Relaxed structures from a DFT study of one added water molecule (whole or as two hydroxyls) in amorphous InGaZnO4 (cooled at 3 K/ps)

They can include metastable forms and reference structures, such as a clean host or a free molecule. Learned potentials proposed many of the starting structures, and made any amorphous part.

A periodic cell (Ga24H2In24O97Zn24), relaxed in r2SCAN:
171
Lattice="12.854 0 0 0 12.854 0 0 0 12.854" pbc="T T T"
In 3.445 4.077 0.056
O 0.266 7.883 0.145
O 12.707 2.537 0.443
In 6.111 11.681 0.536
O 10.688 9.752 0.562
O 2.025 12.812 0.688
O 5.074 2.875 0.801
Ga 11.907 4.159 0.831
Zn 1.357 6.237 0.89
In 11.646 11.536 0.927
O 9.855 12.741 0.87
Ga 11.585 8.289 1.098
Ga 1.75 8.946 1.077
O 7.898 10.618 1.071
O 10.266 6.975 1.154
In 3.74 1.072 1.256
O 7.82 2.612 1.257
Zn 9.637 1.805 1.357
In 5.511 6.112 1.357
O 7.422 6.956 1.364
O 0.445 10.264 1.358
O 2.552 2.851 1.579
Zn 8.508 4.497 1.583
O 10.392 3.668 1.755
O 3.496 5.38 1.82
O 2.993 10.208 1.81
O 0.151 5.147 1.901
O 5.601 0.332 2.03
In 0.85 1.892 2.149
O 4.918 7.943 2.244
In 7.219 8.875 2.173
O 12.694 0.073 2.313
Zn 8.986 11.602 2.323
O 1.766 7.535 2.352
In 1.562 11.589 2.547
In 6.157 2.606 2.624
O 5.875 10.473 2.687
O 6.237 4.749 2.756
Ga 4.312 9.579 2.861
O 11.815 8.274 3.03
O 2.492 0.521 3.095
Zn 3.411 6.917 3.121
O 10.842 11.357 3.072
Zn 3.151 4.027 3.247
O 10.18 1.398 3.331
O 8.795 5.316 3.413
In 10.066 7.01 3.432
O 8.913 8.836 3.374
Ga 11.539 0.209 3.743
In 0.415 6.24 3.727
Zn 6.164 12.193 3.68
O 4.359 2.602 3.8
O 12.714 2.539 3.883
In 10.861 3.64 3.864
Ga 11.634 9.895 3.911
O 8.08 12.14 3.958
Ga 7.095 5.671 4.094
O 11.416 5.588 4.285
O 0.548 10.525 4.324
Ga 3.61 1.065 4.435
O 6.945 1.982 4.428
O 6.707 7.462 4.527
O 1.824 4.638 4.632
O 3.673 9.436 4.586
O 4.004 6.287 4.789
O 4.581 12.385 4.812
In 8.758 1.26 4.866
O 1.304 7.336 5.246
Zn 8.265 8.383 5.183
Zn 1.778 9.155 5.172
Zn 1.105 2.879 5.366
Zn 9.015 11.236 5.413
O 12.095 0.195 5.495
O 10.867 10.423 5.542
O 9.99 2.917 5.626
O 10.096 7.743 5.643
O 6.825 4.84 5.697
In 4.916 7.953 5.74
O 2.462 1.506 5.789
Zn 6.308 2.978 5.911
Ga 2.503 6.033 5.931
Ga 3.947 11.148 6.033
O 9.174 0.011 6.449
In 0.045 11.327 6.375
Zn 11.341 1.645 6.537
O 2.189 10.652 6.548
O 8.478 9.737 6.554
O 5.207 9.936 6.597
Zn 10.448 6.488 6.979
Ga 10.421 9.262 7.006
O 4.952 2.537 7.126
O 0.162 2.62 7.152
O 3.515 7.202 7.22
O 12.392 9.415 7.23
Ga 3.507 1.499 7.304
Ga 6.946 5.75 7.261
O 1.522 5.415 7.437
O 6.341 7.547 7.411
O 3.892 12.498 7.528
O 7.634 2.63 7.585
O 11.296 4.955 7.592
In 9.493 3.769 7.674
H 10.087 11.834 7.716
O 8.675 5.735 7.824
In 6.824 9.765 7.801
Ga 0.104 4.348 7.901
Zn 8.35 0.817 7.992
H 0.047 9.148 8.018
O 10.302 1.888 8.114
O 6.929 11.91 8.346
O 10.139 8.024 8.387
O 10.227 11.113 8.371
O 0.489 12.073 8.432
O 5.776 4.992 8.465
Zn 1.87 7.039 8.557
O 2.587 2.293 8.651
In 2.302 10.872 8.737
In 6.016 2.94 8.916
In 4.858 6.843 8.9
Ga 5.221 12.283 8.879
In 0.743 1.406 8.97
O 1.752 8.888 9.091
Zn 8.594 7.183 9.357
O 5.1 1.103 9.614
Zn 2.677 4.073 9.565
O 4.223 10.922 9.636
Zn 8.471 11.382 9.609
O 0.599 3.946 9.69
O 7.543 9.556 9.703
O 3.137 5.968 9.771
O 8.751 0.631 9.925
O 9.736 3.762 9.901
Ga 10.138 1.932 9.982
Zn 11.236 7.862 9.992
In 11.631 11.572 10.014
O 11.872 1.026 10.068
O 0.148 6.869 10.11
O 6.882 6.873 10.246
O 4.721 8.295 10.48
O 11.996 9.59 10.455
O 2.022 0.533 10.565
Ga 3.68 1.327 10.801
O 6.669 3.355 10.835
O 9.842 6.785 10.923
Ga 0.34 5.262 10.981
In 0.924 8.725 11.042
Ga 6.546 8.664 11.028
O 3.502 3.125 11.08
Ga 9.928 4.948 11.232
Zn 6.644 5.216 11.215
Ga 3.895 9.855 11.242
O 2.111 10.643 11.161
O 9.707 11.393 11.176
Zn 3.494 6.785 11.532
Ga 9.109 0.163 11.916
O 10.086 1.776 11.94
Ga 1.553 12.223 11.921
Zn 12.04 1.349 12.023
O 11.655 4.828 11.976
O 12.527 12.23 11.974
O 1.828 5.361 12.124
O 4.593 0.543 12.245
O 7.992 8.513 12.192
O 5.495 10.1 12.16
O 7.329 0.154 12.31
O 4.953 5.649 12.267
O 2.754 8.45 12.316
In 6.467 2.012 12.364
Zn 9.094 10.04 12.43
O 8.496 5.138 12.483
Ga 8.8 6.991 12.842

A periodic cell (Ga24H2In24O97Zn24), relaxed in HSE06:
171
Lattice="12.854 0 0 0 12.854 0 0 0 12.854" pbc="T T T"
In 3.44 4.075 0.076
O 0.246 7.904 0.147
O 12.695 2.516 0.464
In 6.118 11.695 0.499
O 10.692 9.782 0.566
O 2.06 12.777 0.685
O 5.074 2.868 0.818
Ga 11.905 4.138 0.838
Zn 1.293 6.256 0.87
In 11.658 11.549 0.93
O 9.866 12.748 0.864
O 10.249 7.007 1.147
Ga 11.57 8.313 1.101
Ga 1.745 8.94 1.088
O 7.883 10.633 1.07
In 3.746 1.065 1.254
O 7.815 2.617 1.267
O 7.386 6.998 1.324
Zn 9.631 1.803 1.372
In 5.503 6.115 1.371
O 0.45 10.272 1.359
O 2.55 2.824 1.57
Zn 8.517 4.502 1.591
O 10.396 3.663 1.777
O 3.516 5.347 1.839
O 0.146 5.129 1.901
O 2.98 10.179 1.851
O 5.589 0.291 2.004
In 0.853 1.886 2.157
O 4.883 7.917 2.249
In 7.229 8.888 2.162
O 12.707 0.07 2.318
O 1.747 7.512 2.344
Zn 8.991 11.616 2.317
In 1.572 11.587 2.534
In 6.159 2.626 2.629
O 5.88 10.425 2.708
O 6.253 4.761 2.754
Ga 4.314 9.55 2.877
O 11.795 8.294 3.023
O 2.489 0.512 3.092
Zn 3.393 6.892 3.121
O 10.851 11.365 3.07
O 10.194 1.387 3.339
Zn 3.161 4.005 3.255
O 8.784 5.36 3.403
In 10.073 7.018 3.425
O 8.898 8.819 3.368
Ga 11.55 0.2 3.745
In 0.428 6.197 3.73
Zn 6.16 12.158 3.654
O 4.365 2.569 3.781
O 12.726 2.537 3.885
In 10.885 3.63 3.873
Ga 11.643 9.907 3.905
O 8.079 12.146 3.955
Ga 7.094 5.681 4.103
O 11.417 5.583 4.251
O 0.55 10.528 4.327
Ga 3.613 1.041 4.427
O 6.97 2.022 4.42
O 1.824 4.628 4.632
O 6.69 7.456 4.551
O 3.678 9.41 4.6
In 8.76 1.262 4.847
O 3.986 6.288 4.805
O 4.578 12.362 4.797
O 1.297 7.324 5.228
Zn 8.257 8.383 5.174
Zn 1.779 9.149 5.157
Zn 1.115 2.867 5.379
Zn 9.018 11.25 5.424
O 12.096 0.18 5.499
O 10.864 10.416 5.532
O 9.993 2.915 5.614
O 10.088 7.728 5.639
O 6.828 4.851 5.705
O 2.494 1.517 5.787
In 4.908 7.941 5.753
Zn 6.326 2.985 5.924
Ga 2.493 6.036 5.937
Ga 3.955 11.144 6.038
O 9.171 0.036 6.435
In 0.055 11.322 6.37
Zn 11.339 1.648 6.532
O 8.476 9.737 6.548
O 2.195 10.655 6.548
O 5.204 9.925 6.606
Zn 10.435 6.481 6.994
Ga 10.423 9.232 6.965
O 4.964 2.551 7.139
O 0.166 2.609 7.166
O 3.513 7.196 7.232
O 12.389 9.425 7.218
Ga 3.524 1.51 7.309
Ga 6.94 5.75 7.272
O 1.505 5.418 7.43
O 6.33 7.54 7.422
O 3.914 12.511 7.503
O 7.639 2.646 7.603
O 11.297 4.936 7.568
In 9.499 3.767 7.683
H 10.11 11.862 7.731
O 8.67 5.723 7.829
In 6.827 9.774 7.787
Ga 0.102 4.339 7.907
Zn 8.36 0.832 7.989
H 0.044 9.157 8.001
O 10.303 1.898 8.114
O 6.919 11.909 8.345
O 10.147 8.025 8.374
O 10.236 11.149 8.387
O 0.511 12.064 8.424
O 5.78 4.995 8.482
O 2.577 2.285 8.649
Zn 1.872 7.031 8.568
In 2.295 10.845 8.723
In 6.023 2.944 8.923
In 4.853 6.841 8.902
Ga 5.212 12.287 8.867
In 0.758 1.369 8.96
O 1.731 8.887 9.092
Zn 8.601 7.165 9.36
O 5.081 1.11 9.598
Zn 2.662 4.068 9.592
O 4.202 10.931 9.615
Zn 8.474 11.386 9.598
O 0.596 3.974 9.695
O 7.526 9.567 9.683
O 3.143 5.97 9.777
O 8.757 0.638 9.921
O 9.751 3.763 9.909
Ga 10.147 1.931 9.978
Zn 11.24 7.875 9.987
In 11.623 11.575 10.026
O 11.884 1.013 10.051
O 0.148 6.882 10.135
O 6.881 6.874 10.252
O 4.725 8.297 10.481
O 12.003 9.604 10.457
O 2.021 0.548 10.585
Ga 3.68 1.339 10.803
O 6.645 3.351 10.846
O 9.85 6.778 10.91
Ga 0.337 5.274 10.991
In 0.922 8.738 11.044
Ga 6.553 8.666 11.009
O 3.488 3.128 11.104
Ga 9.935 4.95 11.239
Zn 6.622 5.218 11.224
Ga 3.895 9.857 11.225
O 2.118 10.641 11.158
O 9.702 11.407 11.175
Zn 3.492 6.784 11.541
Ga 9.113 0.175 11.909
O 10.102 1.771 11.926
Ga 1.562 12.217 11.919
Zn 12.048 1.346 12.012
O 11.658 4.822 11.989
O 12.537 12.23 11.978
O 1.826 5.361 12.134
O 5.488 10.124 12.141
O 4.604 0.568 12.24
O 8.012 8.526 12.155
O 7.339 0.183 12.314
O 4.944 5.647 12.292
O 2.733 8.451 12.313
In 6.46 2.023 12.379
Zn 9.097 10.057 12.439
O 8.507 5.151 12.489
Ga 8.789 7.004 12.834

A periodic cell (Ga24H2In24O97Zn24), relaxed in r2SCAN:
171
Lattice="12.854 0 0 0 12.854 0 0 0 12.854" pbc="T T T"
In 3.415 3.992 0.009
O 0.217 7.884 0.099
In 6.063 11.826 0.419
O 12.57 2.358 0.523
O 5.099 2.792 0.68
Ga 11.916 4.051 0.848
Zn 1.236 6.223 0.773
In 11.672 11.633 0.777
O 1.765 12.799 0.775
O 9.964 12.852 0.83
O 10.526 9.949 0.94
Ga 1.743 8.882 1.01
O 7.862 10.809 0.994
O 10.322 7.161 1.112
O 7.419 6.859 1.229
Ga 11.671 8.527 1.197
In 3.645 0.968 1.255
In 5.537 5.988 1.264
O 0.334 10.142 1.277
O 7.877 2.663 1.422
Zn 9.703 1.771 1.522
O 2.455 2.719 1.483
Zn 8.583 4.548 1.667
O 3.515 5.263 1.749
In 7.091 8.885 1.702
O 2.892 10.156 1.796
O 10.427 3.643 1.863
O 0.162 5.088 1.855
O 5.52 0.374 2.026
In 0.772 1.622 2.144
O 4.927 7.883 2.077
O 1.779 7.453 2.272
O 5.785 10.467 2.452
O 12.487 12.632 2.488
In 6.036 2.606 2.616
Zn 9.019 10.925 2.578
In 1.411 11.399 2.632
Ga 4.295 9.505 2.735
O 6.177 4.747 2.81
Zn 3.45 6.814 3.001
O 2.362 0.358 3.141
Zn 2.972 3.934 3.128
O 11.885 8.245 3.094
O 8.684 8.94 3.114
In 10.032 7.037 3.256
O 10.249 1.274 3.406
O 8.727 5.421 3.441
In 0.388 6.258 3.615
Zn 6.103 12.099 3.556
O 4.198 2.526 3.684
O 12.829 2.571 3.823
In 11.011 3.63 3.921
O 7.977 12.129 3.885
Ga 11.345 12.743 3.929
O 10.519 11.031 4.027
Ga 7.026 5.703 4.144
O 11.402 5.632 4.255
Ga 3.54 0.989 4.39
O 6.833 2.077 4.44
O 0.53 10.414 4.41
O 3.729 9.343 4.471
Ga 11.548 9.482 4.52
O 1.798 4.654 4.565
O 6.755 7.489 4.633
In 8.655 1.341 4.711
O 4.016 6.293 4.711
O 4.569 12.358 4.766
Zn 8.32 8.537 5.003
Zn 1.916 9.154 5.085
O 1.287 7.342 5.185
O 10.267 8.027 5.246
Zn 1.119 2.855 5.361
Zn 8.849 11.383 5.437
O 12.164 0.207 5.534
O 9.944 2.959 5.56
In 4.937 7.966 5.669
O 2.46 1.457 5.793
O 6.686 4.938 5.781
Ga 2.531 5.985 5.843
Zn 6.339 3.048 5.979
Ga 4.034 11.234 6.106
O 9.236 0.173 6.291
H 0.443 7.441 6.321
O 11.731 9.932 6.425
In 0.319 11.499 6.377
Zn 11.232 1.593 6.502
O 8.538 9.815 6.526
O 5.279 9.967 6.504
O 2.293 10.622 6.573
Zn 10.785 6.805 6.747
O 0.106 2.61 7.096
O 3.421 7.269 7.075
H 12.537 8.566 7.138
O 4.933 2.648 7.179
O 12.763 7.61 7.205
Ga 3.528 1.542 7.285
O 1.569 5.33 7.344
O 11.312 5.079 7.392
Ga 6.9 5.839 7.35
O 6.245 7.619 7.482
Ga 10.2 9.719 7.505
O 3.962 12.559 7.532
O 7.641 2.72 7.574
In 9.523 3.916 7.57
O 8.677 5.86 7.715
Ga 0.067 4.355 7.793
In 6.81 9.786 7.823
Zn 8.462 0.879 7.901
O 10.267 2.01 8.062
O 6.943 11.943 8.237
O 10.193 8.075 8.327
O 0.58 12.051 8.448
Zn 1.616 7.029 8.495
O 10.172 11.207 8.529
O 2.558 2.315 8.591
O 5.785 5.121 8.679
In 4.613 6.978 8.78
In 2.348 10.839 8.811
In 6.048 2.937 8.94
Ga 5.283 12.313 8.887
In 0.727 1.468 8.97
O 2.005 8.829 9.196
Zn 8.734 7.063 9.308
Zn 2.686 4.059 9.492
O 0.562 3.936 9.597
O 4.313 10.9 9.597
Zn 8.492 11.528 9.593
O 5.157 1.101 9.688
O 3.031 5.968 9.707
O 7.568 9.698 9.719
O 9.798 3.87 9.808
O 8.695 0.707 9.862
Ga 10.082 2.008 9.915
O 11.827 1.06 9.999
Zn 11.28 7.852 9.985
In 11.617 11.595 9.988
O 0.162 6.849 10.103
O 7.124 6.985 10.342
O 4.797 8.256 10.465
O 12.021 9.59 10.451
O 2.018 0.589 10.564
O 6.797 3.49 10.778
Zn 6.37 5.34 10.846
Ga 3.729 1.268 10.861
Ga 0.345 5.213 10.927
O 9.923 6.769 10.94
O 3.548 3.084 11.018
In 0.958 8.73 11.017
Ga 6.643 8.704 11.009
Ga 3.958 9.82 11.217
O 2.186 10.665 11.178
O 9.728 11.501 11.239
Ga 9.992 4.901 11.258
Zn 3.441 6.733 11.486
O 10.015 1.903 11.844
Zn 11.961 1.365 11.932
O 12.569 12.232 11.855
Ga 1.619 12.257 11.916
Ga 9.105 0.254 11.965
O 11.726 4.718 11.976
O 1.825 5.303 12.075
O 4.898 5.597 12.174
O 5.554 10.069 12.151
O 4.275 0.154 12.277
O 7.299 0.371 12.287
O 2.768 8.413 12.282
O 8.039 8.598 12.315
In 6.829 2.36 12.44
Zn 9.116 10.167 12.463
O 8.729 5.074 12.599
Ga 8.874 6.969 12.763

A periodic cell (Ga24H2In24O97Zn24), relaxed in HSE06:
171
Lattice="12.854 0 0 0 12.854 0 0 0 12.854" pbc="T T T"
In 3.408 3.994 0.03
O 0.197 7.91 0.103
In 6.07 11.835 0.391
O 12.581 2.345 0.528
O 5.098 2.789 0.692
O 9.985 0.014 0.792
Ga 11.916 4.028 0.849
Zn 1.169 6.241 0.756
In 11.681 11.648 0.783
O 1.784 12.788 0.772
Ga 1.735 8.878 1.02
O 10.531 9.98 0.954
O 7.846 10.815 1.004
O 10.307 7.196 1.117
In 3.651 0.966 1.248
O 7.386 6.898 1.194
Ga 11.659 8.549 1.209
In 5.533 5.995 1.273
O 0.337 10.154 1.279
O 7.869 2.66 1.408
Zn 9.689 1.756 1.535
O 2.461 2.701 1.487
Zn 8.595 4.538 1.666
In 7.093 8.895 1.705
O 3.539 5.238 1.769
O 2.874 10.132 1.835
O 10.434 3.624 1.874
O 0.148 5.078 1.852
O 5.516 0.349 2
In 0.78 1.616 2.145
O 4.902 7.864 2.083
O 1.761 7.433 2.266
O 5.781 10.433 2.454
O 12.492 12.632 2.491
In 6.044 2.617 2.614
Zn 9.003 10.918 2.601
In 1.409 11.4 2.63
Ga 4.292 9.484 2.746
O 6.2 4.753 2.798
Zn 3.438 6.798 3.002
O 2.352 0.352 3.139
Zn 2.996 3.918 3.141
O 11.873 8.263 3.096
O 8.672 8.941 3.117
In 10.047 7.043 3.254
O 10.239 1.244 3.409
O 8.724 5.457 3.42
Zn 6.095 12.076 3.532
In 0.403 6.229 3.617
O 4.217 2.495 3.669
O 12.828 2.56 3.82
In 11.026 3.629 3.918
O 7.965 12.125 3.9
Ga 11.354 12.736 3.934
O 10.52 11.033 4.041
Ga 7.032 5.71 4.143
O 11.41 5.626 4.222
Ga 3.541 0.97 4.38
O 6.867 2.115 4.427
O 0.531 10.417 4.413
O 3.733 9.309 4.477
Ga 11.541 9.483 4.522
O 1.8 4.649 4.562
O 6.746 7.484 4.65
In 8.661 1.34 4.711
O 4.002 6.289 4.724
O 4.556 12.334 4.747
Zn 8.318 8.531 5.003
Zn 1.915 9.15 5.07
O 1.282 7.332 5.176
O 10.264 8.019 5.242
Zn 1.123 2.847 5.361
Zn 8.851 11.394 5.449
O 12.161 0.19 5.545
O 9.958 2.96 5.545
In 4.93 7.953 5.678
O 2.492 1.481 5.784
O 6.7 4.947 5.78
Ga 2.523 5.988 5.847
Zn 6.349 3.058 5.98
Ga 4.04 11.238 6.114
O 9.223 0.188 6.292
H 0.439 7.439 6.32
O 11.731 9.923 6.425
In 0.315 11.484 6.375
Zn 11.243 1.609 6.494
O 8.538 9.817 6.529
O 5.27 9.959 6.512
O 2.296 10.636 6.575
Zn 10.787 6.808 6.764
O 0.118 2.605 7.105
O 3.426 7.26 7.086
H 12.525 8.567 7.108
O 4.947 2.662 7.191
O 12.762 7.619 7.19
Ga 3.543 1.56 7.283
O 1.557 5.333 7.339
O 11.316 5.067 7.38
Ga 6.897 5.84 7.353
O 6.235 7.613 7.487
Ga 10.2 9.711 7.506
O 3.993 12.584 7.503
O 7.649 2.737 7.585
In 9.53 3.925 7.576
O 8.669 5.851 7.725
Ga 0.069 4.348 7.8
In 6.805 9.788 7.811
Zn 8.478 0.904 7.904
O 10.277 2.033 8.057
O 10.197 8.074 8.33
O 6.931 11.932 8.254
O 0.596 12.04 8.435
Zn 1.62 7.022 8.506
O 10.184 11.194 8.533
O 2.554 2.302 8.592
O 5.787 5.124 8.684
In 4.613 6.973 8.783
In 2.333 10.816 8.8
In 6.062 2.944 8.942
Ga 5.272 12.323 8.88
In 0.743 1.43 8.958
O 1.994 8.829 9.204
Zn 8.733 7.051 9.32
Zn 2.671 4.049 9.52
O 0.564 3.957 9.601
O 4.283 10.917 9.575
Zn 8.493 11.519 9.58
O 5.144 1.113 9.676
O 3.04 5.967 9.711
O 7.558 9.684 9.694
O 9.807 3.878 9.816
O 8.721 0.709 9.854
Ga 10.104 2.018 9.905
O 11.846 1.046 9.98
Zn 11.283 7.862 9.993
In 11.603 11.591 10.001
O 0.167 6.859 10.122
O 7.122 6.977 10.362
O 4.798 8.264 10.457
O 12.034 9.6 10.451
O 2.015 0.589 10.572
O 6.766 3.48 10.793
Ga 3.722 1.275 10.857
Ga 0.346 5.221 10.933
Zn 6.347 5.337 10.859
O 9.928 6.769 10.94
O 3.519 3.082 11.049
In 0.959 8.74 11.023
Ga 6.649 8.704 10.999
Ga 3.959 9.828 11.194
O 2.191 10.664 11.178
O 9.717 11.504 11.229
Ga 10 4.907 11.267
Zn 3.431 6.731 11.495
O 10.04 1.907 11.818
Ga 9.115 0.272 11.934
Zn 11.966 1.359 11.926
O 12.569 12.229 11.859
Ga 1.618 12.252 11.914
O 11.731 4.717 11.985
O 1.82 5.309 12.088
O 5.55 10.095 12.123
O 4.885 5.596 12.196
O 4.291 0.181 12.271
O 7.311 0.381 12.276
O 2.746 8.414 12.283
O 8.052 8.617 12.293
In 6.801 2.347 12.445
Zn 9.117 10.189 12.485
O 8.748 5.096 12.613
Ga 8.868 6.987 12.76
